Relaxed crystal structures

MnInO3 (P63/mmc), relaxed in r2SCAN+U:
{"group": "P6_3/mmc", "cell": {"a": 3.403, "c": 11.6}, "sites": [["In", "2a", 0, 0, 0], ["Mn", "2c", "1/3", "2/3", 0.25], ["O", "2b", 0, 0, 0.25], ["O", "4f", "1/3", "2/3", 0.0852]]}

MnInGaO4 (R3m), relaxed in r2SCAN+U:
{"group": "R3m", "cell": {"a": 3.338, "c": 26.263}, "sites": [["In", "3a", 0, 0, 0], ["Mn", "3a", 0, 0, 0.2141], ["Ga", "3a", 0, 0, 0.7808], ["O", "3a", 0, 0, 0.2926], ["O", "3a", 0, 0, 0.1144], ["O", "3a", 0, 0, 0.7066], ["O", "3a", 0, 0, 0.8551]]}

MnScAlO4 (R3m), relaxed in r2SCAN+U:
{"group": "R3m", "cell": {"a": 3.238, "c": 25.783}, "sites": [["Sc", "3a", 0, 0, 0], ["Mn", "3a", 0, 0, 0.2137], ["Al", "3a", 0, 0, 0.7773], ["O", "3a", 0, 0, 0.2926], ["O", "3a", 0, 0, 0.1095], ["O", "3a", 0, 0, 0.7049], ["O", "3a", 0, 0, 0.8495]]}

ZnMn3O4 (P3m1), relaxed in r2SCAN+U:
{"group": "P3m1", "cell": {"a": 3.322, "c": 10.816}, "sites": [["Zn", "1b", "1/3", "2/3", 0], ["O", "1b", "1/3", "2/3", 0.1817], ["Mn", "1c", "2/3", "1/3", 0.2461], ["O", "1c", "2/3", "1/3", 0.4363], ["Mn", "1b", "1/3", "2/3", 0.5005], ["O", "1b", "1/3", "2/3", 0.6905], ["Mn", "1c", "2/3", "1/3", 0.7542], ["O", "1c", "2/3", "1/3", 0.9458]]}

ZnMn4O5 (R3m), relaxed in r2SCAN+U:
{"group": "R3m", "cell": {"a": 3.312, "c": 40.866}, "sites": [["Zn", "3a", 0, 0, 0], ["Mn", "3a", 0, 0, 0.2005], ["Mn", "3a", 0, 0, 0.399], ["Mn", "3a", 0, 0, 0.6012], ["Mn", "3a", 0, 0, 0.7998], ["O", "3a", 0, 0, 0.048], ["O", "3a", 0, 0, 0.2506], ["O", "3a", 0, 0, 0.4491], ["O", "3a", 0, 0, 0.6518], ["O", "3a", 0, 0, 0.8498]]}

LiMnFeO3 (C2221), relaxed in HSE06:
{"group": "C222_1", "cell": {"a": 13.386, "b": 4.597, "c": 4.58}, "sites": [["Fe", "4a", 0.0797, 0, 0], ["Li", "4a", 0.422, 0, 0], ["Mn", "4a", 0.7519, 0, 0], ["O", "4b", 0, 0.2268, 0.25], ["O", "8c", 0.1603, 0.2403, 0.7663]]}
